Relaxed point defects in InGa2S4 (P1)

Each is one defect in a periodic cell, named by the atoms that it adds and removes. Nearby atoms may have rearranged, and its site needn't be the most stable one. Unless it was free, the lattice is the bulk crystal's, which may come from another functional.

One interstitial In atom (Ga16In9S32, charge +1), loosely relaxed in r2SCAN+rVV10:
57
Lattice="6.2291 -4.2541 7.9716 -6.6334 -4.2291 8.3175 -4.0595 -8.2926 -8.115" pbc="T T T"
S -3.048 -8.019 -4.525
In -5.297 -8.587 -3.601
Ga -1.916 -6.827 -2.891
S -2.089 -11.17 -2.644
S -3.214 -4.948 -2.55
S -5.202 -9.806 -1.516
Ga -0.785 -9.938 -1.1
Ga -2.104 -3.569 -0.956
Ga -7.38 -9.816 -0.9
S -1.564 -7.803 -0.913
In -4.215 -7.43 -0.288
S -1.183 -11.034 0.804
S -2.365 -4.735 0.936
S -7.697 -10.938 0.999
S 1.945 -9.295 1.743
S 0.851 -2.974 1.836
S -4.458 -9.249 1.894
Ga -0.191 -9.758 2.313
Ga -1.28 -3.483 2.409
Ga -6.608 -9.703 2.463
S -1.324 -7.729 2.599
S -6.703 -13.852 2.737
Ga 2.977 -8.184 3.37
Ga 1.923 -1.843 3.428
Ga -3.41 -8.096 3.499
S 2.06 -6.06 3.489
S -3.235 -12.229 3.551
S -4.369 -5.993 3.659
S -0.089 -10.56 4.501
In -0.16 -6.614 4.472
In -5.446 -12.768 4.583
S -6.487 -10.495 4.641
S -1.178 -4.336 4.577
In -6.573 -6.544 4.701
Ga -2.187 -11.043 5.243
Ga 3.122 -4.86 5.17
Ga -3.288 -4.768 5.328
S -2.339 -15.378 5.474
S -3.439 -9.119 5.554
S -5.237 -13.895 6.692
S -0.177 -7.597 6.681
S -6.538 -7.573 6.86
Ga -2.394 -7.688 7.143
S 3.101 -5.805 7.168
S -2.116 -11.995 7.255
S -3.352 -5.677 7.343
In 0.201 -4.866 8.073
In -5.122 -11.262 8.189
In -6.304 -4.926 8.296
In -0.333 -10.11 8.799
S -2.762 -8.741 9.126
S 0.589 -7.162 9.974
Ga -1.546 -7.553 10.617
S 3.82 -5.699 10.633
S -1.554 -11.961 10.825
Ga 1.745 -6.063 11.549
S -1.426 -8.533 12.724

One interstitial In atom (Ga16In9S32, charge +3), loosely relaxed in r2SCAN+rVV10:
57
Lattice="6.2291 -4.2541 7.9716 -6.6334 -4.2291 8.3175 -4.0595 -8.2926 -8.115" pbc="T T T"
S -2.939 -8.007 -4.67
In -5.201 -8.447 -3.778
Ga -1.936 -6.781 -2.981
S -5.183 -9.541 -1.578
Ga -0.965 -9.874 -1.093
Ga -1.965 -3.489 -1.112
Ga -7.413 -9.768 -0.945
S -1.938 -7.745 -0.937
In -4.42 -7.607 -0.093
In -4.732 -12.543 0.137
S -1.253 -10.952 0.83
S -2.398 -4.627 0.822
S -7.4 -11.04 0.91
S 2.019 -9.266 1.658
S 0.863 -2.997 1.727
S -4.361 -9.244 1.906
Ga -0.126 -9.684 2.252
Ga -1.252 -3.429 2.374
Ga -6.574 -9.689 2.477
S -1.217 -7.625 2.529
Ga 3.083 -8.113 3.233
Ga 1.93 -1.894 3.347
S 2.253 -5.948 3.359
S -3.224 -12.289 3.532
Ga -3.252 -8.045 3.484
S -4.3 -5.985 3.598
In 0.049 -6.483 4.321
In -5.457 -12.876 4.514
S -0.056 -10.5 4.454
S -1.138 -4.283 4.54
S -6.441 -10.562 4.621
In -6.522 -6.583 4.609
Ga 3.233 -4.797 5.139
Ga -2.146 -11.075 5.197
S 3.081 -9.108 5.305
Ga -3.224 -4.821 5.299
S 1.955 -2.882 5.412
S -3.326 -9.098 5.509
S -4.423 -2.853 5.588
S 0.055 -7.401 6.572
S -5.418 -13.814 6.715
S -6.401 -7.581 6.777
Ga -2.128 -7.772 7.053
S 3.265 -5.748 7.123
S -2.127 -12.006 7.216
S -3.216 -5.807 7.297
In -5.015 -11.2 8.138
In -6.472 -4.838 8.215
In 1.009 -9.14 8.403
S -1.886 -9.104 8.893
S 0.653 -7.043 9.908
Ga -1.435 -7.693 10.58
S 3.887 -5.641 10.551
S -1.446 -11.946 10.674
S -2.597 -5.723 10.747
Ga 1.877 -6.056 11.532
S -1.283 -8.527 12.706

One interstitial In atom (Ga16In9S32, charge -1), loosely relaxed in r2SCAN+rVV10:
57
Lattice="6.2291 -4.2541 7.9716 -6.6334 -4.2291 8.3175 -4.0595 -8.2926 -8.115" pbc="T T T"
S -3.02 -8.05 -4.539
In -5.232 -8.579 -3.556
Ga -1.891 -6.839 -2.878
S -3.166 -4.922 -2.62
S -5.157 -9.586 -1.389
Ga -1.021 -9.756 -1.058
Ga -1.967 -3.646 -0.97
Ga -7.362 -9.794 -0.935
S -2.048 -7.748 -0.865
In -5.024 -6.965 0.118
In 1.974 -11.467 0.519
S -7.723 -11.003 0.915
S -1.237 -10.947 0.86
S -2.38 -4.698 0.967
S 1.778 -8.955 1.798
S 0.91 -2.992 1.763
S -4.497 -9.279 1.923
Ga -0.309 -9.633 2.399
Ga -1.243 -3.418 2.356
Ga -6.626 -9.855 2.516
S -1.437 -7.65 2.632
Ga 3.137 -8.066 3.349
Ga 2.045 -1.856 3.35
Ga -3.526 -8.093 3.547
S 2.277 -5.929 3.488
S -3.269 -12.332 3.558
S -4.49 -6.029 3.741
In -0.008 -6.484 4.325
In -5.404 -13.332 4.526
S -0.117 -10.583 4.501
S -1.126 -4.255 4.516
S -6.449 -10.859 4.58
In -6.898 -6.45 4.805
Ga 3.75 -4.892 5.065
Ga -2.218 -11.151 5.236
Ga -3.221 -4.851 5.244
S 2.181 -2.905 5.385
S -4.343 -2.849 5.542
S -3.367 -9.173 5.568
S 0.121 -7.625 6.445
S -6.451 -8.189 6.722
S -5.453 -13.537 6.958
Ga -2.047 -7.872 7.04
S -2.156 -12.051 7.243
S 3.502 -5.736 7.164
S -2.936 -5.789 7.254
In -5.759 -5.716 7.657
In 0.558 -4.979 7.824
In -5.339 -10.685 8.227
S -2.283 -8.98 8.972
S 0.759 -7.098 9.773
Ga -1.422 -7.482 10.372
S -2.68 -5.514 10.535
S 3.925 -5.621 10.616
S -1.452 -12.095 10.711
Ga 1.826 -6.081 11.443
S -1.147 -7.712 12.622

One interstitial In atom (Ga16In9S32, charge -3), loosely relaxed in r2SCAN+rVV10:
57
Lattice="6.2291 -4.2541 7.9716 -6.6334 -4.2291 8.3175 -4.0595 -8.2926 -8.115" pbc="T T T"
S -3.28 -8.065 -4.516
In -5.679 -8.413 -3.472
Ga -2.023 -6.877 -2.987
S -3.085 -4.845 -2.716
S -5.149 -9.755 -1.43
Ga -1.172 -9.791 -1.203
Ga -1.918 -3.616 -1.015
Ga -7.337 -9.842 -0.907
S -2.065 -7.735 -0.941
In -4.916 -7.198 0.002
In 1.215 -12.002 0.558
S -1.402 -10.825 0.828
S -7.752 -11.065 0.914
S -2.481 -4.686 0.853
S 1.906 -9.047 1.506
S 0.851 -3.038 1.744
S -4.483 -9.364 1.915
Ga -0.277 -9.391 2.151
Ga -1.284 -3.56 2.344
S -1.53 -7.466 2.357
Ga -6.62 -9.933 2.467
S -7.632 -7.884 2.645
Ga 3.125 -8.126 3.152
S 2.22 -6.034 3.417
Ga 1.841 -1.834 3.383
Ga -3.443 -8.139 3.481
S -3.292 -12.382 3.581
S -4.506 -6.099 3.733
S 0.09 -9.739 4.335
In 0.025 -6.968 4.326
S -1.104 -4.507 4.435
In -5.461 -13.342 4.47
S -6.531 -10.889 4.559
In -6.853 -6.614 4.731
Ga 3.86 -5.159 4.915
Ga -1.705 -11.304 5.068
Ga -3.201 -4.878 5.203
S 2.045 -2.945 5.342
S -3.179 -9.277 5.448
S -4.346 -2.902 5.525
S -6.382 -8.153 6.709
S 0.08 -7.433 6.705
S -5.565 -13.717 6.874
Ga -2.097 -7.932 7.029
S 3.476 -5.712 7.075
S -2.099 -12.053 7.183
S -2.982 -5.826 7.226
In -5.669 -5.68 7.703
In -4.96 -11.01 7.935
In 0.317 -4.841 7.888
S -2.435 -9.002 8.971
S 0.63 -7.097 9.752
Ga -1.538 -7.512 10.352
S 3.867 -5.796 10.591
S -2.827 -5.558 10.56
Ga 1.753 -6.128 11.417
S -1.21 -7.788 12.569

One interstitial In atom (Ga16In9S32, charge +2, atomic moments summing to 0.7 μB), loosely relaxed in r2SCAN+rVV10:
57
Lattice="6.2291 -4.2541 7.9716 -6.6334 -4.2291 8.3175 -4.0595 -8.2926 -8.115" pbc="T T T"
S -2.97 -8.008 -4.632
In -5.228 -8.491 -3.733
Ga -1.923 -6.804 -2.957
S -3.134 -4.872 -2.64
S -5.189 -9.72 -1.614
Ga -0.869 -9.908 -1.114
Ga -1.942 -3.508 -1.093
Ga -7.403 -9.794 -0.954
S -1.82 -7.808 -0.953
In -4.384 -7.689 -0.16
In -4.72 -12.557 0.11
S -1.201 -10.984 0.81
S -2.308 -4.665 0.821
S -7.45 -11.03 0.926
S 2.025 -9.278 1.678
S 0.88 -2.958 1.739
S -4.367 -9.324 1.927
Ga -0.12 -9.712 2.265
Ga -1.246 -3.411 2.342
Ga -6.574 -9.69 2.474
S -1.238 -7.668 2.511
Ga 3.086 -8.128 3.261
Ga -2.218 -14.302 3.412
S 2.224 -5.976 3.364
Ga 1.941 -1.871 3.368
Ga -3.279 -8.078 3.466
S -3.19 -12.22 3.583
S -4.294 -5.993 3.57
In -0.007 -6.491 4.305
In -5.428 -12.829 4.529
S -0.028 -10.503 4.475
S -1.15 -4.274 4.49
S -6.449 -10.538 4.63
In -6.518 -6.56 4.585
Ga 3.228 -4.823 5.124
Ga -2.119 -11.031 5.25
Ga -3.237 -4.788 5.256
S 1.981 -2.894 5.419
S -3.327 -9.071 5.523
S -0.001 -7.349 6.556
S -5.321 -13.866 6.687
S -6.382 -7.555 6.756
Ga -2.171 -7.712 7.073
S 3.278 -5.766 7.113
S -2.061 -12 7.248
S -3.248 -5.731 7.271
In -4.993 -11.237 8.136
In -6.44 -4.844 8.206
In 0.959 -9.175 8.434
S -2.14 -8.996 8.939
S 0.604 -6.918 9.904
S 3.871 -5.632 10.549
Ga -1.453 -7.635 10.564
S -1.456 -11.942 10.675
S -2.604 -5.658 10.787
S -1.301 -8.521 12.68
S 1.772 -7.095 13.537

One interstitial In atom (Ga16In9S32, charge -2, atomic moments summing to 0.7 μB), loosely relaxed in r2SCAN+rVV10:
57
Lattice="6.2291 -4.2541 7.9716 -6.6334 -4.2291 8.3175 -4.0595 -8.2926 -8.115" pbc="T T T"
S -3.269 -8.094 -4.531
In -5.669 -8.461 -3.46
Ga -2.008 -6.914 -2.985
S -3.064 -4.868 -2.682
S -5.144 -9.802 -1.415
Ga -1.123 -9.829 -1.198
S -2.07 -7.815 -0.953
Ga -1.956 -3.556 -1.028
Ga -7.333 -9.862 -0.901
In -4.946 -7.235 0
In 1.425 -11.835 0.248
S -1.182 -10.967 0.806
S -2.403 -4.724 0.81
S -7.806 -11.051 0.933
S 1.904 -9.108 1.55
S 0.908 -3.158 1.84
S -4.504 -9.398 1.914
Ga -0.275 -9.43 2.202
S -1.569 -7.531 2.342
Ga -1.31 -3.57 2.351
Ga -6.641 -9.941 2.487
Ga 3.118 -8.155 3.194
S 2.147 -6.088 3.419
Ga 1.905 -1.821 3.386
Ga -3.497 -8.158 3.491
S -3.235 -12.343 3.552
S -4.532 -6.09 3.682
In -0.055 -6.977 4.324
In -5.386 -13.322 4.445
S 0.085 -9.742 4.386
S -1.151 -4.529 4.433
S -6.512 -10.894 4.589
In -6.957 -6.427 4.618
Ga 3.679 -4.999 4.913
Ga -1.679 -11.293 5.069
Ga -3.276 -4.86 5.154
S 2.066 -2.998 5.333
S -3.228 -9.279 5.466
S -4.362 -2.862 5.502
S -6.388 -7.901 6.658
S -0.017 -7.363 6.72
S -5.524 -13.716 6.876
Ga -2.169 -7.934 7.037
S 3.411 -5.687 7.061
S -2.084 -12.055 7.173
S -3.132 -5.823 7.201
In 0.307 -4.801 7.947
In -4.87 -11.03 8.007
In -5.619 -5.849 8.018
S -2.437 -8.987 8.999
S 0.678 -7.098 9.74
Ga -1.488 -7.493 10.343
S 3.924 -5.774 10.531
S -2.797 -5.544 10.538
S -1.44 -12.147 10.614
Ga 1.811 -6.094 11.38
S -1.2 -7.743 12.578

One interstitial Ga atom (Ga17In8S32, charge +1), relaxed in r2SCAN+rVV10:
57
Lattice="6.2291 -4.2541 7.9716 -6.6334 -4.2291 8.3175 -4.0595 -8.2926 -8.115" pbc="T T T"
S -3.022 -8.055 -4.59
In -5.247 -8.593 -3.598
Ga -1.955 -6.873 -2.903
S -3.135 -4.912 -2.613
S -5.227 -9.634 -1.419
Ga -0.934 -9.843 -1.089
Ga -1.874 -3.646 -1.063
Ga -7.434 -9.732 -0.972
S -1.952 -7.825 -0.908
In -4.844 -6.934 0.003
Ga -5.949 -12.527 0.573
S -1.144 -10.987 0.827
S -2.231 -4.744 0.854
S -7.777 -10.842 1.015
S 2.034 -9.272 1.721
S 0.892 -2.997 1.771
S -4.444 -9.249 1.888
Ga -0.105 -9.718 2.32
Ga -1.236 -3.467 2.363
Ga -6.571 -9.631 2.525
S -1.251 -7.697 2.573
Ga 3.089 -8.132 3.314
S 2.147 -6.018 3.441
Ga 1.927 -1.893 3.395
S -3.216 -12.241 3.529
Ga -3.336 -8.097 3.461
S -4.289 -5.977 3.546
In -0.089 -6.538 4.427
S -0.035 -10.563 4.497
In -5.412 -12.8 4.566
In -6.491 -6.516 4.606
S -1.148 -4.268 4.555
S -6.497 -10.55 4.653
Ga 3.253 -4.833 5.098
Ga -2.146 -11.039 5.222
Ga -3.256 -4.773 5.234
S 1.991 -2.924 5.438
S -3.35 -9.096 5.52
S -0.009 -7.514 6.613
S -5.374 -13.861 6.709
S -6.322 -7.572 6.752
Ga -2.181 -7.774 7.114
S 3.475 -5.814 7.077
S -2.19 -11.986 7.226
S -3.386 -5.793 7.226
In 0.875 -4.902 8.008
In -5.131 -11.222 8.175
In -6.42 -4.921 8.234
S -2.494 -8.907 9.007
S 0.736 -7.173 9.89
Ga -1.38 -7.69 10.467
S 3.872 -5.683 10.62
S -1.472 -11.893 10.72
S -2.588 -5.685 10.854
Ga 1.784 -6.062 11.509
S -1.307 -8.494 12.64
S 1.746 -7.098 13.555

One interstitial Ga atom (Ga17In8S32, charge +3), loosely relaxed in r2SCAN+rVV10:
57
Lattice="6.2291 -4.2541 7.9716 -6.6334 -4.2291 8.3175 -4.0595 -8.2926 -8.115" pbc="T T T"
S -3.027 -8.109 -4.66
In -5.262 -8.633 -3.641
Ga -1.963 -6.858 -3.068
S -2.009 -11.166 -2.661
S -3.159 -4.907 -2.713
S -5.238 -9.48 -1.395
Ga -0.921 -9.825 -1.077
Ga -2.058 -3.534 -1.118
S -1.843 -7.716 -0.984
Ga -7.389 -9.885 -0.885
In 0.223 -5.992 -0.208
In -4.976 -6.867 0.102
S -1.086 -10.999 0.796
S -1.926 -4.845 0.797
S -7.623 -10.974 1.037
S 2.092 -9.238 1.674
S 1.005 -3.042 1.787
S -4.353 -9.227 1.854
Ga -0.137 -9.712 2.309
Ga -6.48 -9.697 2.443
Ga -1.103 -3.447 2.449
S -1.177 -7.676 2.583
Ga 3.188 -8.02 3.264
S 2.18 -5.974 3.437
Ga 2.077 -1.899 3.382
S -3.136 -12.296 3.52
Ga -3.29 -8.107 3.461
S -4.196 -5.983 3.619
In -5.384 -12.792 4.415
S -0.045 -10.587 4.477
In -0.007 -6.577 4.499
S -6.461 -10.565 4.626
In -6.395 -6.57 4.601
S -1.062 -4.296 4.589
Ga -2.186 -11.04 5.207
Ga 3.259 -4.846 5.168
Ga -3.161 -4.816 5.348
S -3.354 -9.108 5.527
S -4.427 -2.89 5.612
S -5.324 -13.887 6.627
S 0.017 -7.635 6.638
S -6.451 -7.715 6.777
Ga -2.173 -7.816 7.172
S 3.213 -5.812 7.171
S -2.266 -12.037 7.282
S -3.161 -5.774 7.339
Ga -4.533 -12.171 8.005
In 0.194 -4.982 8.09
In -5.998 -4.964 8.268
S -2.468 -9.007 9.042
S 0.751 -7.286 9.928
Ga -1.371 -7.793 10.534
S 3.895 -5.758 10.566
S -1.36 -11.914 10.704
S -2.494 -5.738 10.782
Ga 1.819 -6.16 11.515
S -1.268 -8.58 12.748

One interstitial Ga atom (Ga17In8S32, charge -1), loosely relaxed in r2SCAN+rVV10:
57
Lattice="6.2291 -4.2541 7.9716 -6.6334 -4.2291 8.3175 -4.0595 -8.2926 -8.115" pbc="T T T"
S -3.037 -7.98 -4.614
In -5.247 -8.535 -3.628
Ga -1.943 -6.766 -2.941
S -2.048 -11.091 -2.692
S -5.102 -9.649 -1.513
Ga -0.882 -9.751 -1.11
Ga -7.305 -9.902 -1.028
Ga -2.07 -3.614 -1.01
S -1.889 -7.697 -0.913
In -4.949 -7.035 0.027
S -1.129 -10.963 0.747
Ga -0.247 -5.771 0.656
S -7.69 -10.949 0.893
S -2.612 -4.542 1.019
S 2.036 -9.234 1.715
S -4.497 -9.294 1.823
S 0.86 -3.01 1.849
Ga -0.111 -9.708 2.257
Ga -6.677 -9.642 2.381
Ga -1.305 -3.357 2.415
S -1.373 -7.79 2.583
Ga 3.158 -8.065 3.278
Ga -3.479 -8.144 3.446
S 2.186 -5.963 3.412
Ga 1.964 -1.792 3.364
S -3.253 -12.273 3.479
S -4.306 -6.026 3.485
In -0.083 -6.513 4.267
In -5.507 -12.849 4.419
S -0.076 -10.537 4.425
S -6.52 -10.564 4.522
S -1.158 -4.272 4.53
Ga 3.31 -4.71 5.039
Ga -2.173 -11.085 5.147
In -6.462 -6.472 5.065
Ga -3.281 -4.878 5.158
S 2.995 -9.138 5.316
S -3.437 -9.187 5.486
S -4.447 -2.889 5.49
S -0.037 -7.59 6.433
S -5.341 -13.802 6.623
Ga -2.225 -7.805 6.988
S 3.344 -5.743 7.026
S -1.928 -12.056 7.127
S -6.56 -8.403 7.18
S -3.213 -5.778 7.189
In -6.136 -5.288 7.909
In 0.351 -5.002 7.85
In -4.563 -11.38 8.057
S -2.487 -8.923 8.896
S 0.642 -7.137 9.799
Ga -1.534 -7.576 10.374
S 3.838 -5.586 10.586
S -2.678 -5.531 10.627
S -1.409 -11.863 10.789
Ga 1.744 -6.088 11.428
S -1.375 -8.263 12.495

One interstitial Ga atom (Ga17In8S32, charge -3), relaxed in r2SCAN+rVV10:
57
Lattice="6.2291 -4.2541 7.9716 -6.6334 -4.2291 8.3175 -4.0595 -8.2926 -8.115" pbc="T T T"
S -2.981 -7.95 -4.824
Ga -2.117 -10.009 -4.677
In -5.049 -8.466 -3.708
S -3.036 -4.841 -2.561
Ga -1.105 -6.247 -1.789
S -5.156 -9.68 -1.623
S -2.354 -8.113 -1.343
Ga -7.326 -9.935 -1.122
Ga -0.984 -9.852 -1.109
Ga -2.258 -3.326 -0.964
In -4.793 -7.11 -0.111
Ga -0.081 -5.383 0.341
S -7.494 -11.127 0.759
S -1.208 -11.018 0.789
S -2.585 -4.498 0.963
S 1.948 -9.33 1.724
S -4.517 -9.227 1.781
S 0.912 -2.963 1.912
Ga -0.197 -9.71 2.245
Ga -6.727 -9.692 2.292
Ga -1.261 -3.364 2.405
S -1.361 -7.724 2.464
Ga 3.114 -8.214 3.317
Ga -3.501 -8.039 3.39
S 2.158 -6.067 3.364
S -4.184 -5.87 3.377
S -3.268 -12.299 3.487
In -0.106 -6.53 4.235
S -6.504 -10.544 4.44
S -0.044 -10.522 4.407
In -5.554 -12.789 4.487
S -1.13 -4.273 4.543
In -6.269 -7.354 4.706
Ga 3.251 -4.823 5.005
Ga -2.14 -11.09 5.094
Ga -3.279 -4.864 5.146
S -3.362 -9.155 5.436
S 2.019 -2.912 5.377
S -0.067 -7.516 6.449
S -5.427 -13.833 6.663
Ga -2.236 -7.792 7.021
S -1.971 -12.105 7.057
S -3.333 -5.824 7.147
S 2.987 -5.584 7.08
S -6.68 -7.379 7.348
In 0.113 -4.935 7.938
In -4.477 -11.378 8.2
In -6.208 -4.726 8.545
S -2.46 -8.954 8.919
S 0.63 -7.182 9.836
S -1.702 -12.018 10.373
Ga -1.446 -7.813 10.56
S 3.85 -5.608 10.614
S -2.582 -5.767 10.786
Ga 1.757 -6.096 11.42
S -1.286 -8.872 12.565
S 1.718 -7.163 13.444

One interstitial Ga atom (Ga17In8S32, charge +2, atomic moments summing to 0.7 μB), loosely relaxed in r2SCAN+rVV10:
57
Lattice="6.2291 -4.2541 7.9716 -6.6334 -4.2291 8.3175 -4.0595 -8.2926 -8.115" pbc="T T T"
S -2.983 -8.064 -4.642
In -5.211 -8.596 -3.63
Ga -1.931 -6.845 -2.992
S -3.152 -4.902 -2.672
S -5.109 -9.574 -1.44
Ga -0.905 -9.822 -1.081
Ga -2.074 -3.494 -1.086
Ga -7.272 -9.926 -0.925
S -1.864 -7.747 -0.946
In -4.903 -6.97 0.055
In 0.242 -5.891 0.083
S -1.117 -10.992 0.796
S -2.158 -4.707 0.861
S -7.567 -11.009 0.999
S 2.103 -9.342 1.715
S 0.946 -3.004 1.791
S -4.359 -9.27 1.863
Ga -0.114 -9.724 2.295
Ga -1.182 -3.39 2.44
Ga -6.492 -9.729 2.456
S -1.197 -7.689 2.573
Ga 3.158 -8.08 3.274
S 2.169 -6.004 3.41
Ga 2.064 -1.871 3.371
S -3.159 -12.293 3.529
Ga -3.303 -8.141 3.466
S -4.226 -6.022 3.605
In -5.398 -12.808 4.463
S -0.02 -10.57 4.472
In -0.022 -6.573 4.472
S -6.446 -10.558 4.645
In -6.445 -6.568 4.583
S -1.087 -4.301 4.565
Ga 3.242 -4.828 5.121
Ga -2.134 -11.077 5.207
Ga -3.179 -4.848 5.318
S 2.044 -2.864 5.431
S -3.344 -9.156 5.526
S -4.4 -2.904 5.6
S -5.309 -13.94 6.638
S 0.005 -7.618 6.621
S -6.482 -7.619 6.778
Ga -2.189 -7.829 7.14
S 3.183 -5.758 7.134
S -2.083 -12.106 7.227
S -3.196 -5.798 7.313
Ga -4.436 -12.136 8.021
In 0.204 -4.975 8.072
In -6.057 -4.919 8.238
S -2.465 -9.003 9.022
S 0.754 -7.266 9.922
Ga -1.381 -7.763 10.5
S 3.881 -5.676 10.594
S -1.394 -11.954 10.697
S -2.5 -5.714 10.774
Ga 1.811 -6.136 11.518
S -1.288 -8.567 12.696

One interstitial Ga atom (Ga17In8S32, charge -2, atomic moments summing to 0.6 μB), relaxed in r2SCAN+rVV10:
57
Lattice="6.2291 -4.2541 7.9716 -6.6334 -4.2291 8.3175 -4.0595 -8.2926 -8.115" pbc="T T T"
S -2.994 -8.001 -4.893
Ga -2.12 -10.057 -4.705
In -5.046 -8.464 -3.702
S -3.049 -4.831 -2.551
Ga -1.181 -6.273 -1.856
S -5.181 -9.665 -1.614
S -2.419 -8.137 -1.438
Ga -7.347 -9.938 -1.127
Ga -1.015 -9.842 -1.111
Ga -2.213 -3.351 -0.954
In -4.849 -7.083 -0.127
Ga -0.095 -5.399 0.217
S -7.515 -11.111 0.772
S -1.196 -11.012 0.79
S -2.5 -4.548 0.978
S 1.985 -9.328 1.714
S -4.489 -9.241 1.759
S 0.897 -3.044 1.904
Ga -0.17 -9.712 2.241
Ga -6.688 -9.708 2.292
S -1.308 -7.695 2.443
Ga -1.267 -3.354 2.449
Ga 3.127 -8.22 3.316
Ga -3.414 -8.093 3.351
S 2.147 -6.094 3.369
S -3.266 -12.284 3.473
S -4.281 -5.982 3.459
In -0.108 -6.542 4.29
S -0.049 -10.515 4.409
In -5.548 -12.73 4.485
S -6.473 -10.459 4.463
S -1.18 -4.297 4.566
In -6.412 -7.142 4.652
Ga 3.241 -4.849 5.017
Ga -2.141 -11.098 5.103
Ga -3.314 -4.884 5.191
S -3.353 -9.148 5.417
S 2.029 -2.936 5.372
S -0.062 -7.532 6.488
S -5.469 -13.734 6.682
Ga -2.242 -7.792 7.026
S -1.974 -12.104 7.071
S 3.047 -5.61 7.1
S -6.593 -7.489 7.239
S -3.325 -5.82 7.197
In 0.116 -4.918 7.969
In -4.482 -11.34 8.225
In -6.181 -4.671 8.567
S -2.467 -8.942 8.931
S 0.66 -7.198 9.836
S -1.625 -11.995 10.432
Ga -1.425 -7.789 10.542
S 3.845 -5.608 10.624
S -2.567 -5.753 10.812
Ga 1.746 -6.091 11.432
S -1.291 -8.822 12.583
S 1.693 -7.177 13.445

One interstitial S atom (Ga16In8S33, charge +2), loosely relaxed in r2SCAN+rVV10:
57
Lattice="6.2291 -4.2541 7.9716 -6.6334 -4.2291 8.3175 -4.0595 -8.2926 -8.115" pbc="T T T"
Ga -2.021 -10.044 -4.639
S -2.988 -7.964 -4.48
In -5.252 -8.532 -3.63
Ga -1.972 -6.807 -2.757
S -2.119 -11.135 -2.653
S -3.165 -4.833 -2.545
S -5.181 -9.625 -1.486
Ga -7.38 -9.777 -1.127
Ga -0.984 -9.803 -1.032
Ga -2.082 -3.449 -0.974
S -1.96 -7.766 -0.778
In -4.937 -6.982 0.006
S -9.53 -11.638 0.607
S -7.512 -11.134 0.784
S -1.249 -10.986 0.845
S -2.148 -4.713 0.853
S 1.892 -9.142 1.766
S -4.582 -9.332 1.875
S 0.967 -2.987 1.89
Ga -0.219 -9.724 2.333
Ga -1.282 -3.384 2.369
Ga -6.688 -9.715 2.588
S -1.375 -7.712 2.576
Ga 2.984 -8.08 3.375
S -3.235 -12.259 3.516
Ga -3.439 -8.194 3.458
S -4.336 -6.038 3.529
S 2.1 -5.957 3.474
In -0.151 -6.555 4.389
S -0.085 -10.541 4.51
In -6.593 -6.443 4.468
S -1.156 -4.254 4.514
In -5.425 -12.803 4.574
S -6.529 -10.538 4.716
Ga -2.175 -11.115 5.234
Ga -3.27 -4.781 5.156
Ga 3.175 -4.771 5.153
S -3.401 -9.175 5.535
S 0.022 -7.573 6.56
S -5.433 -13.815 6.738
S -6.463 -7.464 6.705
Ga -2.127 -7.927 7.077
S -2.184 -12.086 7.232
S -3.035 -5.782 7.175
S 3.264 -5.657 7.182
In 0.35 -4.914 8.028
In -5.25 -11.185 8.17
In -5.323 -5.77 8.175
S -2.558 -8.905 9.026
S 0.698 -7.222 9.854
Ga -1.442 -7.636 10.465
S 3.886 -5.612 10.563
S -1.585 -11.971 10.689
S -2.565 -5.596 10.796
Ga 1.782 -6.064 11.415
S -1.38 -8.458 12.652
S 1.738 -7.115 13.453

One interstitial S atom (Ga16In8S33, charge +4), relaxed in r2SCAN+rVV10:
57
Lattice="6.2291 -4.2541 7.9716 -6.6334 -4.2291 8.3175 -4.0595 -8.2926 -8.115" pbc="T T T"
S -3.08 -7.98 -4.64
In -5.305 -8.502 -3.71
Ga -2.069 -6.753 -2.98
S -2.178 -11.099 -2.689
S -5.163 -9.925 -1.681
Ga -1.813 -3.553 -1.22
Ga -0.941 -9.853 -1.094
Ga -7.302 -9.943 -0.875
S -1.983 -7.718 -0.912
In -4.324 -8.178 -0.123
S -2.608 -4.472 0.726
S -1.352 -10.913 0.802
S -7.677 -10.917 1.056
S 1.94 -9.16 1.627
S 0.772 -2.964 1.724
S -4.432 -9.381 2.07
Ga -0.179 -9.681 2.217
Ga -1.363 -3.352 2.328
Ga -6.698 -9.611 2.55
S -1.315 -7.64 2.562
Ga 2.997 -8.075 3.251
Ga 1.861 -1.839 3.341
S 2.095 -5.931 3.419
Ga -2.297 -14.237 3.547
Ga -3.349 -8.02 3.537
S -4.332 -5.947 3.575
S -3.266 -12.186 3.656
S -0.027 -10.486 4.4
In -0.126 -6.42 4.354
In -5.562 -12.754 4.514
In -6.577 -6.431 4.537
S -1.251 -4.232 4.457
S -6.574 -10.472 4.707
Ga 3.091 -4.708 5.078
Ga -2.097 -10.933 5.191
S 3.005 -9.047 5.334
Ga -3.307 -4.773 5.294
S -2.355 -15.345 5.536
S -3.391 -9.08 5.574
S -0.16 -7.744 6.421
S -5.423 -13.674 6.724
S -6.309 -7.479 6.704
S 3.371 -5.721 7.092
Ga -2.376 -7.684 7.214
S -1.68 -11.874 7.284
S -3.206 -5.622 7.327
S 0.012 -10.821 7.872
In 1.576 -7.139 8.059
In -6.089 -4.798 8.247
In -5.284 -11.014 8.267
S -2.616 -8.911 9.047
S 0.563 -7.273 10.266
Ga -1.72 -7.629 10.583
S 3.736 -5.597 10.575
S -1.562 -11.851 10.708
S -2.702 -5.578 10.761
S -1.425 -8.426 12.742
